Relaxed structures from a DFT study of HfCp2Cl2 adsorbed on 4H-SiC(0001), with one OH on each top Si atom

They can include metastable forms and reference structures, such as a clean host or a free molecule. Learned potentials proposed many of the starting structures, and made any amorphous part.

A slab (C58Cl2H34HfO12Si48), relaxed in r2SCAN+rVV10 with the first 36 atoms held:
155
Lattice="10.6518 0 0 -5.3259 9.2248 0 0 0 32" pbc="T T F"
H 0 0 5
H 5.326 0 5
H 2.663 1.538 5
H 7.989 1.538 5
H 0 3.075 5
H 5.326 3.075 5
H -2.663 4.613 5
H 2.663 4.613 5
H 0 6.15 5
H 5.326 6.15 5
H -2.663 7.688 5
H 2.663 7.688 5
C 0 0 6.098
C 5.326 0 6.098
C 2.663 1.537 6.098
C 7.989 1.537 6.098
C 0 3.075 6.098
C 5.326 3.075 6.098
C -2.663 4.612 6.098
C 2.663 4.612 6.098
C 0 6.15 6.098
C 5.326 6.15 6.098
C -2.663 7.687 6.098
C 2.663 7.687 6.098
Si 3.551 0 6.729
Si 8.877 0 6.729
Si 0.888 1.537 6.729
Si 6.213 1.537 6.729
Si -1.775 3.075 6.729
Si 3.551 3.075 6.729
Si 0.888 4.612 6.729
Si 6.213 4.612 6.729
Si -1.775 6.15 6.729
Si 3.551 6.15 6.729
Si -4.438 7.687 6.729
Si 0.888 7.687 6.729
C 3.551 0.001 8.617
C 8.877 0.001 8.617
C 0.888 1.536 8.617
C 6.214 1.536 8.616
C -1.775 3.076 8.617
C 3.551 3.076 8.617
C 0.888 4.611 8.617
C 6.214 4.611 8.617
C -1.775 6.151 8.616
C 3.551 6.151 8.617
C -4.438 7.686 8.617
C 0.888 7.686 8.616
Si 2.663 1.539 9.246
Si 7.989 1.539 9.245
Si 0.001 3.073 9.246
Si 5.327 3.074 9.246
Si -2.662 4.614 9.245
Si 2.664 4.613 9.247
Si 0.001 6.148 9.245
Si 5.326 6.148 9.246
Si -2.663 7.689 9.246
Si 2.664 7.689 9.245
Si -5.325 9.223 9.246
Si 0.001 9.223 9.245
C 2.664 1.542 11.129
C 7.99 1.542 11.127
C 0.002 3.07 11.13
C 5.327 3.071 11.129
C -2.662 4.617 11.127
C 2.664 4.616 11.13
C 0.001 6.146 11.128
C 5.327 6.145 11.13
C -2.662 7.692 11.129
C 2.664 7.692 11.128
C 0.001 9.22 11.128
C 5.327 9.22 11.129
Si 1.777 0.006 11.764
Si 7.102 0.006 11.763
Si 4.439 1.531 11.762
Si 9.765 1.531 11.762
Si 1.777 3.08 11.768
Si 7.104 3.082 11.762
Si -0.887 4.607 11.762
Si 4.439 4.606 11.765
Si -3.55 6.156 11.764
Si 1.777 6.156 11.762
Si -0.887 7.681 11.762
Si 4.438 7.681 11.764
C 1.782 0.016 13.656
C 7.107 0.017 13.655
C 4.444 1.521 13.651
C 9.769 1.519 13.652
C 1.782 3.09 13.663
C 7.111 3.092 13.652
C -0.881 4.597 13.652
C 4.446 4.595 13.659
C -3.544 6.166 13.657
C 1.782 6.166 13.653
C -0.882 7.671 13.653
C 4.443 7.67 13.656
Si 2.677 1.554 14.271
Si 8.002 1.556 14.263
Si 0.009 3.055 14.266
Si 5.343 3.052 14.258
Si -2.648 4.632 14.266
Si 2.676 4.631 14.265
Si 0.013 6.131 14.257
Si 5.34 6.132 14.263
Si -2.65 7.707 14.267
Si 2.674 7.707 14.266
Si -5.313 9.206 14.26
Si 0.012 9.206 14.262
O 2.836 1.604 15.913
O 8.11 1.621 15.911
O 0.087 2.988 15.909
O 5.449 2.957 15.905
O -2.547 4.707 15.914
O 2.761 4.734 15.918
O 0.122 6.064 15.908
O 5.442 6.059 15.913
O -2.535 7.773 15.916
O 2.766 7.777 15.916
O -5.181 9.144 15.903
O 0.109 9.126 15.913
H 7.321 1.997 16.332
H -0.672 2.546 16.322
H 4.689 2.499 16.297
H 1.955 5.129 16.29
H 7.307 5.068 16.33
H -0.688 5.739 16.331
H 4.619 5.749 16.318
H -3.327 8.132 16.346
H 1.969 8.158 16.318
H -0.682 8.725 16.307
H 2.036 1.765 16.439
H 4.671 8.859 16.367
H 0.408 4.208 17.807
H 4.072 3.95 17.895
H 3.924 1.3 18.241
H 2.44 5.778 18.593
Cl 1.078 1.367 18.76
C 4.177 3.428 18.835
C 0.611 4.533 18.817
C 4.117 2.026 19.015
C 1.693 5.333 19.234
H -0.992 3.515 19.985
C -0.127 4.16 19.971
C 4.407 4.016 20.107
Hf 2.117 3.053 20.15
H 4.525 5.071 20.304
C 4.263 1.751 20.389
C 1.638 5.443 20.65
H 4.2 0.779 20.854
C 4.45 2.983 21.064
C 0.495 4.739 21.094
H 2.325 5.994 21.274
H 4.569 3.105 22.129
H 0.192 4.615 22.12
Cl 1.615 2.07 22.275

A slab (C58Cl2H34HfO12Si48), relaxed in r2SCAN+rVV10 with the first 36 atoms held:
155
Lattice="10.6518 0 0 -5.3259 9.2248 0 0 0 32" pbc="T T F"
H 0 0 5
H 5.326 0 5
H 2.663 1.538 5
H 7.989 1.538 5
H 0 3.075 5
H 5.326 3.075 5
H -2.663 4.613 5
H 2.663 4.613 5
H 0 6.15 5
H 5.326 6.15 5
H -2.663 7.688 5
H 2.663 7.688 5
C 0 0 6.098
C 5.326 0 6.098
C 2.663 1.537 6.098
C 7.989 1.537 6.098
C 0 3.075 6.098
C 5.326 3.075 6.098
C -2.663 4.612 6.098
C 2.663 4.612 6.098
C 0 6.15 6.098
C 5.326 6.15 6.098
C -2.663 7.687 6.098
C 2.663 7.687 6.098
Si 3.551 0 6.729
Si 8.877 0 6.729
Si 0.888 1.537 6.729
Si 6.213 1.537 6.729
Si -1.775 3.075 6.729
Si 3.551 3.075 6.729
Si 0.888 4.612 6.729
Si 6.213 4.612 6.729
Si -1.775 6.15 6.729
Si 3.551 6.15 6.729
Si -4.438 7.687 6.729
Si 0.888 7.687 6.729
C 3.551 0.001 8.617
C 8.877 0.001 8.617
C 0.888 1.536 8.617
C 6.214 1.536 8.617
C -1.775 3.076 8.617
C 3.551 3.076 8.617
C 0.888 4.611 8.617
C 6.214 4.611 8.617
C -1.775 6.151 8.616
C 3.551 6.151 8.617
C -4.438 7.686 8.617
C 0.888 7.686 8.617
Si 2.663 1.539 9.246
Si 7.99 1.539 9.246
Si 0 3.073 9.246
Si 5.326 3.073 9.246
Si -2.663 4.614 9.246
Si 2.663 4.614 9.246
Si 0.001 6.148 9.245
Si 5.326 6.148 9.247
Si -2.663 7.688 9.246
Si 2.663 7.689 9.246
Si -5.326 9.223 9.247
Si 0 9.223 9.246
C 2.664 1.542 11.129
C 7.99 1.542 11.129
C 0.001 3.07 11.13
C 5.327 3.071 11.129
C -2.663 4.617 11.129
C 2.663 4.616 11.129
C 0.001 6.145 11.128
C 5.327 6.146 11.13
C -2.663 7.691 11.129
C 2.664 7.692 11.129
C 0 9.221 11.129
C 5.327 9.22 11.13
Si 1.777 0.006 11.764
Si 7.102 0.007 11.762
Si 4.438 1.532 11.764
Si 9.765 1.53 11.766
Si 1.776 3.08 11.765
Si 7.103 3.082 11.764
Si -0.887 4.605 11.763
Si 4.439 4.607 11.764
Si -3.55 6.156 11.767
Si 1.776 6.156 11.763
Si -0.887 7.68 11.761
Si 4.439 7.681 11.765
C 1.783 0.016 13.653
C 7.107 0.019 13.653
C 4.443 1.521 13.656
C 9.77 1.519 13.66
C 1.782 3.09 13.657
C 7.107 3.092 13.653
C -0.882 4.594 13.653
C 4.443 4.596 13.655
C -3.545 6.167 13.661
C 1.781 6.166 13.655
C -0.881 7.669 13.652
C 4.443 7.669 13.659
Si 2.676 1.555 14.268
Si 7.999 1.559 14.268
Si 0.013 3.055 14.265
Si 5.338 3.057 14.264
Si -2.65 4.63 14.266
Si 2.676 4.631 14.264
Si 0.012 6.128 14.259
Si 5.337 6.129 14.269
Si -2.648 7.707 14.265
Si 2.672 7.708 14.262
Si -5.31 9.202 14.266
Si 0.012 9.206 14.256
O 2.775 1.621 15.917
O 8.113 1.624 15.914
O 0.12 2.981 15.914
O 5.464 3.01 15.903
O -2.518 4.695 15.912
O 2.772 4.711 15.914
O 0.105 6.041 15.91
O 5.425 6.061 15.918
O -2.524 7.787 15.913
O 2.74 7.795 15.914
O -5.184 9.112 15.913
O 0.111 9.123 15.906
H 1.974 1.981 16.33
H -0.69 2.646 16.33
H 1.955 5.047 16.315
H 4.652 5.636 16.322
H -0.7 5.671 16.309
H -3.32 8.142 16.337
H 1.963 8.249 16.28
H 4.717 8.673 16.339
H -0.697 8.754 16.299
H 7.332 1.965 16.383
H 4.713 2.627 16.378
H 7.329 4.986 16.365
H 8.811 0.518 17.782
H 0.514 7.31 17.883
H 4.194 0.138 18.448
H 3.095 7.165 18.39
C 8.915 0.072 18.76
Cl 6.388 2 18.858
C 0.181 7.611 18.865
C 3.357 7.945 19.088
C -0.715 8.667 19.159
C 9.237 0.765 19.954
H 9.419 1.825 20.04
C 0.51 6.974 20.091
Hf 6.852 0.022 20.165
H 1.155 6.117 20.203
C 3.526 7.802 20.492
C -0.904 8.71 20.554
C 3.894 9.063 21.015
H 3.839 0.213 21.095
H 3.431 6.888 21.057
C -0.149 7.658 21.131
H 9.394 0.062 22.054
H -0.073 7.443 22.186
Cl 6.653 1.026 22.331

A slab (C58Cl2H34HfO12Si48), relaxed in r2SCAN+rVV10 with the first 36 atoms held:
155
Lattice="10.6518 0 0 -5.3259 9.2248 0 0 0 32" pbc="T T F"
H 0 0 5
H 5.326 0 5
H 2.663 1.538 5
H 7.989 1.538 5
H 0 3.075 5
H 5.326 3.075 5
H -2.663 4.613 5
H 2.663 4.613 5
H 0 6.15 5
H 5.326 6.15 5
H -2.663 7.688 5
H 2.663 7.688 5
C 0 0 6.098
C 5.326 0 6.098
C 2.663 1.537 6.098
C 7.989 1.537 6.098
C 0 3.075 6.098
C 5.326 3.075 6.098
C -2.663 4.612 6.098
C 2.663 4.612 6.098
C 0 6.15 6.098
C 5.326 6.15 6.098
C -2.663 7.687 6.098
C 2.663 7.687 6.098
Si 3.551 0 6.729
Si 8.877 0 6.729
Si 0.888 1.537 6.729
Si 6.213 1.537 6.729
Si -1.775 3.075 6.729
Si 3.551 3.075 6.729
Si 0.888 4.612 6.729
Si 6.213 4.612 6.729
Si -1.775 6.15 6.729
Si 3.551 6.15 6.729
Si -4.438 7.687 6.729
Si 0.888 7.687 6.729
C 3.55 0.002 8.617
C 8.877 0.001 8.617
C 0.888 1.536 8.617
C 6.214 1.536 8.616
C -1.775 3.076 8.617
C 3.551 3.076 8.617
C 0.888 4.611 8.617
C 6.214 4.611 8.616
C -1.775 6.151 8.617
C 3.551 6.15 8.617
C -4.438 7.686 8.617
C 0.888 7.686 8.617
Si 2.663 1.54 9.247
Si 7.989 1.539 9.245
Si 0.001 3.073 9.248
Si 5.326 3.073 9.245
Si -2.663 4.614 9.245
Si 2.663 4.613 9.248
Si 0 6.148 9.247
Si 5.326 6.148 9.245
Si -2.663 7.689 9.246
Si 2.663 7.688 9.245
Si -5.325 9.223 9.246
Si 0 9.223 9.246
C 2.663 1.542 11.131
C 7.989 1.541 11.128
C 0.001 3.071 11.132
C 5.327 3.071 11.127
C -2.662 4.617 11.128
C 2.663 4.615 11.132
C 0 6.146 11.13
C 5.327 6.144 11.128
C -2.663 7.692 11.13
C 2.663 7.69 11.128
C 0 9.22 11.128
C 5.327 9.219 11.129
Si 1.776 0.006 11.766
Si 7.101 0.005 11.762
Si 4.44 1.532 11.762
Si 9.764 1.53 11.762
Si 1.776 3.08 11.772
Si 7.102 3.082 11.762
Si -0.888 4.606 11.765
Si 4.439 4.605 11.763
Si -3.55 6.156 11.764
Si 1.775 6.155 11.765
Si -0.888 7.682 11.765
Si 4.438 7.679 11.761
C 1.779 0.015 13.659
C 7.107 0.014 13.653
C 4.445 1.523 13.65
C 9.769 1.519 13.652
C 1.781 3.088 13.672
C 7.108 3.092 13.652
C -0.883 4.596 13.656
C 4.445 4.594 13.653
C -3.545 6.166 13.655
C 1.78 6.165 13.658
C -0.884 7.673 13.656
C 4.442 7.666 13.652
Si 2.679 1.549 14.271
Si 8 1.555 14.257
Si 0.008 3.054 14.27
Si 5.34 3.054 14.262
Si -2.651 4.631 14.266
Si 2.678 4.632 14.269
Si 0.011 6.133 14.262
Si 5.338 6.128 14.262
Si -2.652 7.705 14.271
Si 2.674 7.705 14.264
Si 0.013 9.207 14.265
Si 5.334 9.201 14.257
O 2.869 1.579 15.908
O 8.101 1.635 15.906
O 0.053 2.968 15.918
O 5.44 2.974 15.912
O -2.566 4.71 15.919
O 2.807 4.725 15.914
O 0.108 6.068 15.912
O 5.439 6.054 15.912
O -2.534 7.757 15.918
O 2.783 7.778 15.914
O -5.225 9.112 15.905
O 0.139 9.14 15.911
H 7.296 1.984 16.322
H -0.756 2.567 16.276
H 4.661 2.552 16.309
H 2.045 5.138 16.346
H 7.28 5.088 16.308
H 4.648 5.663 16.318
H -0.73 5.803 16.321
H 1.99 8.152 16.33
H 4.678 8.634 16.295
H -0.673 8.841 16.349
H -3.322 8.092 16.373
H 2.09 1.56 16.483
H 0.553 4.348 17.79
H 9.513 0.904 17.893
H 2.937 3.237 18.211
H -1.771 3.454 18.383
C 1.059 4.292 18.741
Cl 1.764 0.628 18.807
C 9.31 1.325 18.864
C 2.326 3.703 18.966
C 8.996 2.675 19.123
C 0.581 4.775 19.988
C 9.36 0.637 20.101
Hf 0.595 2.291 20.124
H -0.349 5.297 20.15
H 4.293 8.823 20.237
C 2.612 3.781 20.343
C 8.853 2.824 20.531
H 3.477 3.37 20.839
C 1.533 4.451 20.976
C 9.055 1.558 21.124
H -2.052 3.733 21.054
H 1.448 4.647 22.033
H 9.037 1.346 22.18
Cl 1.305 1.519 22.277

A slab (C58Cl2H34HfO12Si48), relaxed in r2SCAN+rVV10 with the first 36 atoms held:
155
Lattice="10.6518 0 0 -5.3259 9.2248 0 0 0 32" pbc="T T F"
H 0 0 5
H 5.326 0 5
H 2.663 1.538 5
H 7.989 1.538 5
H 0 3.075 5
H 5.326 3.075 5
H -2.663 4.613 5
H 2.663 4.613 5
H 0 6.15 5
H 5.326 6.15 5
H -2.663 7.688 5
H 2.663 7.688 5
C 0 0 6.098
C 5.326 0 6.098
C 2.663 1.537 6.098
C 7.989 1.537 6.098
C 0 3.075 6.098
C 5.326 3.075 6.098
C -2.663 4.612 6.098
C 2.663 4.612 6.098
C 0 6.15 6.098
C 5.326 6.15 6.098
C -2.663 7.687 6.098
C 2.663 7.687 6.098
Si 3.551 0 6.729
Si 8.877 0 6.729
Si 0.888 1.537 6.729
Si 6.213 1.537 6.729
Si -1.775 3.075 6.729
Si 3.551 3.075 6.729
Si 0.888 4.612 6.729
Si 6.213 4.612 6.729
Si -1.775 6.15 6.729
Si 3.551 6.15 6.729
Si -4.438 7.687 6.729
Si 0.888 7.687 6.729
C 3.551 0.002 8.617
C 8.877 0.002 8.617
C 0.888 1.537 8.617
C 6.214 1.536 8.617
C -1.775 3.076 8.617
C 3.551 3.077 8.617
C 0.887 4.611 8.617
C 6.214 4.612 8.617
C -1.775 6.152 8.617
C 3.55 6.151 8.617
C -4.438 7.687 8.617
C 0.888 7.686 8.617
Si 0 -0.001 9.247
Si 2.663 1.54 9.246
Si 7.99 1.539 9.247
Si 0 3.073 9.247
Si 5.326 3.074 9.246
Si -2.663 4.615 9.246
Si 2.663 4.614 9.246
Si 0 6.149 9.246
Si 5.326 6.149 9.245
Si -2.663 7.69 9.246
Si 2.663 7.689 9.246
Si 0 9.223 9.246
C 2.663 1.543 11.129
C 7.99 1.542 11.132
C 0 3.07 11.13
C 5.326 3.071 11.128
C -2.663 4.618 11.129
C 2.662 4.617 11.128
C 0 6.146 11.129
C 5.326 6.147 11.127
C -2.663 7.693 11.129
C 2.663 7.692 11.13
C 0 9.221 11.129
C 5.326 9.222 11.131
Si 1.776 0.008 11.764
Si 7.101 0.007 11.765
Si 4.438 1.531 11.764
Si 9.765 1.532 11.77
Si 1.775 3.082 11.765
Si 7.101 3.082 11.762
Si -0.886 4.606 11.764
Si 4.438 4.608 11.761
Si -3.551 6.158 11.763
Si 1.775 6.156 11.764
Si -0.887 7.681 11.764
Si 4.439 7.682 11.763
C 4.442 4.599 13.65
C 1.782 0.02 13.655
C 7.106 0.018 13.658
C 4.444 1.522 13.656
C 9.77 1.522 13.667
C 1.78 3.092 13.656
C 7.106 3.095 13.653
C -0.882 4.597 13.654
C -3.547 6.17 13.655
C 1.78 6.167 13.656
C -0.882 7.671 13.654
C 4.444 7.672 13.653
Si 2.675 1.56 14.267
Si 7.997 1.56 14.268
Si 0.012 3.06 14.275
Si 5.336 3.061 14.255
Si -2.651 4.636 14.257
Si 2.675 4.632 14.264
Si 0.011 6.131 14.268
Si 5.336 6.132 14.264
Si -2.651 7.709 14.263
Si 2.676 7.706 14.26
Si -5.312 9.204 14.268
Si 0.011 9.206 14.266
O 2.778 1.637 15.916
O 8.071 1.636 15.914
O 0.162 3.014 15.918
O 5.433 3.001 15.904
O -2.526 4.706 15.9
O 2.797 4.704 15.911
O 0.114 6.065 15.917
O 5.428 6.062 15.914
O -2.541 7.786 15.913
O 2.787 7.778 15.909
O -5.199 9.102 15.916
O 0.086 9.112 15.921
H 1.984 2.014 16.329
H 7.331 2.112 16.32
H 4.609 2.698 16.32
H 1.99 5.023 16.342
H 7.351 5.073 16.349
H -0.674 5.686 16.337
H 4.621 5.702 16.317
H 1.983 8.126 16.323
H -3.333 8.168 16.324
H 4.704 8.632 16.316
H -0.718 8.704 16.286
H -0.641 2.835 16.43
H 8.984 0.551 17.775
H 5.445 1.291 17.928
H 5.995 3.888 18.285
H 1.455 8.496 18.599
C 8.782 0.226 18.784
C 5.439 1.82 18.87
Cl -1.82 3.428 18.853
C 5.712 3.196 19.061
C 2.282 8.805 19.22
C 9.601 0.459 19.92
H -0.104 0.977 19.918
C 5.135 1.263 20.142
Hf 7.545 1.874 20.183
H 4.865 0.236 20.335
C 5.618 3.479 20.438
C 2.361 8.656 20.631
H 5.822 4.428 20.908
C 5.249 2.284 21.106
C 3.608 9.177 21.05
H 1.62 8.196 21.266
H 9.281 0.007 22.069
H 5.116 2.173 22.17
Cl 8.17 2.695 22.344

The free adsorbate (C10Cl2H10Hf), relaxed in r2SCAN+rVV10:
23
C10Cl2H10Hf
Hf -0.331 -0.574 0.161
C -0.731 1.738 -0.68
C -1.808 0.965 -1.155
C -2.578 0.552 -0.038
C -1.98 1.08 1.122
C -0.821 1.792 0.736
H 0.032 2.201 -1.286
H -1.998 0.701 -2.183
H -3.445 -0.088 -0.072
H -2.31 0.917 2.134
H -0.143 2.308 1.4
C 1.724 -0.25 -1.195
C 1.96 0.404 0.043
C 2.012 -0.578 1.051
C 1.83 -1.845 0.439
C 1.673 -1.641 -0.944
H 1.628 0.225 -2.159
H 2.071 1.467 0.188
H 2.137 -0.402 2.108
H 1.777 -2.791 0.953
H 1.482 -2.406 -1.678
Cl -0.8 -1.559 2.294
Cl -1.378 -2.216 -1.237
